Relaxed structures: GaAs0.875Sb0.125/Al0.25Ga0.75As0.875Sb0.125 on GaAs(001)

Each layer is strained to the substrate's lattice, and an alloy is one quasirandom cell.

A superlattice of the two layers (Al6As42Ga42Sb6), relaxed in r2SCAN:
96
Lattice="7.9917 0 0 0 7.9917 0 0 0 34.5948" pbc="T T T"
Ga 0.086 3.995 0.626
Ga 0.011 0.006 0.727
Ga 3.888 3.896 0.709
Ga 3.989 0.077 0.807
As 1.982 0.018 2.194
As 6.011 0.021 2.189
As 1.97 3.978 2.181
Sb 6.002 3.988 2.166
Ga 1.98 1.998 3.625
Ga 1.996 5.996 3.6
Ga 6.006 1.924 3.695
Ga 5.991 6.082 3.675
As 0.013 1.986 5.065
As 3.979 1.985 5.064
As 0.014 6.009 5.061
As 3.978 6.011 5.063
Ga 0.012 0.015 6.476
Ga 3.981 0.002 6.5
Ga 0 3.985 6.459
Ga 3.996 3.998 6.476
As 1.981 0.019 7.893
As 6.009 0.015 7.894
As 1.984 3.981 7.893
As 6.008 3.981 7.892
Ga 1.994 1.985 9.339
Ga 1.919 6.009 9.259
Ga 6.082 5.992 9.279
Ga 5.996 1.998 9.353
As 0.012 1.986 10.773
As 3.981 1.972 10.777
As 0.018 6.012 10.768
Sb 3.987 6.005 10.78
Ga 0.001 0.006 12.235
Ga 3.897 3.897 12.24
Ga 0.074 3.997 12.161
Ga 3.999 0.081 12.324
As 1.981 0.016 13.696
As 6.014 0.022 13.716
As 1.97 3.981 13.701
Sb 6 3.988 13.712
Ga 1.982 1.992 15.133
Ga 1.997 6.002 15.113
Ga 6.009 1.918 15.232
Ga 5.993 6.088 15.211
As 0.03 1.973 16.59
As 3.969 1.977 16.586
As 0.026 6.019 16.59
As 3.969 6.02 16.588
Al 0.023 0.016 18.023
Ga 3.964 0.004 18.04
Ga 0.014 3.98 17.965
Ga 3.983 3.996 17.985
As 6.004 0.026 19.418
As 1.985 3.984 19.422
As 6.008 3.981 19.364
As 1.979 0.019 19.473
Ga 1.92 5.987 20.83
Al 6.09 5.974 20.757
Ga 1.998 2.01 20.901
Ga 5.992 2.031 20.852
As 4.017 2.03 22.315
As 7.969 2.023 22.304
Sb 4.023 5.97 22.314
As 7.964 5.961 22.302
Al 7.892 7.99 23.673
Ga 4.094 0.093 23.777
Al 7.985 3.989 23.777
Ga 3.995 3.914 23.87
Sb 1.981 0.009 25.238
As 6.023 0.015 25.244
As 6.011 3.978 25.242
As 1.975 3.973 25.25
Ga 6.008 2.005 26.682
Ga 2.004 5.9 26.745
Ga 5.993 5.982 26.659
Ga 1.99 2.078 26.765
As 4.019 2.019 28.13
As 7.973 2.015 28.126
As 4.021 5.968 28.13
As 7.971 5.971 28.127
Ga 4.004 0 29.527
Al 7.981 0.013 29.506
Ga 4.02 3.992 29.582
Ga 7.97 3.977 29.555
As 1.981 0.019 30.907
As 6.01 0.021 30.957
As 1.984 3.981 30.963
As 6.011 3.979 31.01
Ga 1.924 6.023 32.317
Ga 1.997 1.97 32.39
Ga 5.997 1.988 32.444
Al 6.097 6.008 32.353
As 0.026 1.972 33.844
As 3.971 1.96 33.848
As 0.028 6.023 33.842
Sb 3.984 6.01 33.85
